Relaxed structures: Fm-3m LiF(100) on I4/mmm Sr3Ti2O7(001)

2 cells of LiF(100) on 1 of Sr3Ti2O7(001), with [010] along [010]; the film is strained by −1.8% and −1.8% in the plane and +1.5% along its normal. The learned potential PET-MAD placed the film on the substrate, for up to three pairs of terminations. DFT then relaxed up to 6 Å on each side of the interface, with the rest of the substrate held and the rest of the film rigid, and the same atoms of each slab alone.

The interface (18 F, 18 Li, 14 O, 6 Sr and 4 Ti atoms), relaxed in r2SCAN+rVV10:
60
Lattice="3.896 0 0 0 3.896 0 0 0 50.4" pbc="T T F"
O 3.892 3.893 6.894
Sr 1.956 1.951 7.095
Ti 0.005 0.002 8.803
O 3.895 1.946 8.843
O 1.947 3.894 8.843
Sr 1.953 1.949 10.825
O 3.894 3.894 10.811
Ti 0 0 12.78
O 1.948 0 12.751
O 0 1.948 12.751
Sr 1.948 1.948 14.548
O 0 0 14.737
O 1.948 1.948 17.023
Sr 0 0 17.212
O 1.948 0 19.009
O 0 1.948 19.009
Ti 1.948 1.948 18.98
Sr 3.893 0.004 20.945
O 1.95 1.947 20.953
O 0.002 1.948 22.913
Ti 1.942 1.956 22.943
O 1.949 3.895 22.913
Sr 3.888 0.009 24.694
O 1.955 1.946 24.858
Li 1.964 1.946 26.79
F 0.02 1.944 27.212
F 1.973 3.893 27.213
Li 0.026 3.891 27.59
Li 0.021 1.945 29.381
F 1.97 1.946 29.408
F 0.023 3.894 29.398
Li 1.971 3.894 29.379
F 0.022 1.947 31.414
Li 1.97 1.947 31.399
Li 0.022 3.894 31.436
F 1.97 3.895 31.414
F 0.022 0 33.433
Li 1.97 0 33.433
Li 0.022 1.948 33.433
F 1.97 1.948 33.433
Li 0.022 0 35.445
F 1.97 0 35.445
F 0.022 1.948 35.445
Li 1.97 1.948 35.445
F 0.022 0 37.457
Li 1.97 0 37.457
Li 0.022 1.948 37.457
F 1.97 1.948 37.457
Li 0.022 0 39.469
F 1.97 0 39.469
F 0.022 1.948 39.469
Li 1.97 1.948 39.469
F 0.024 0 41.485
Li 1.974 0 41.493
Li 0.026 1.948 41.493
F 1.972 1.948 41.485
F 1.973 0 43.533
F 0.025 1.948 43.533
Li 1.973 1.946 43.452
Li 0.025 3.894 43.452

The strained slab of Fm-3m LiF(100) alone (18 F and 18 Li atoms), relaxed in r2SCAN+rVV10:
36
Lattice="3.896 0 0 0 3.896 0 0 0 30.24" pbc="T T F"
F 1.973 0.003 7.045
F 0.025 1.951 7.046
Li 0.025 0.003 7.105
Li 1.974 1.95 7.104
F 0.025 0.004 9.082
Li 1.972 0.003 9.069
Li 0.024 1.951 9.071
F 1.973 1.952 9.082
Li 0.023 0.003 11.095
F 1.972 0.004 11.095
F 0.024 1.952 11.095
Li 1.971 1.951 11.095
F 0.023 0.004 13.11
Li 1.971 0.004 13.11
Li 0.023 1.951 13.11
F 1.971 1.951 13.11
Li 0.023 0.004 15.122
F 1.971 0.004 15.122
F 0.023 1.951 15.122
Li 1.971 1.951 15.122
F 0.023 0.004 17.134
Li 1.971 0.004 17.134
Li 0.023 1.951 17.134
F 1.971 1.951 17.134
Li 0.023 0.004 19.146
F 1.971 0.004 19.146
F 0.023 1.951 19.146
Li 1.971 1.951 19.146
F 0.025 0.004 21.162
Li 1.975 0.004 21.17
Li 0.027 1.952 21.17
F 1.973 1.951 21.162
Li 0.026 0.002 23.128
Li 1.974 1.95 23.128
F 1.974 0.004 23.21
F 0.026 1.952 23.21
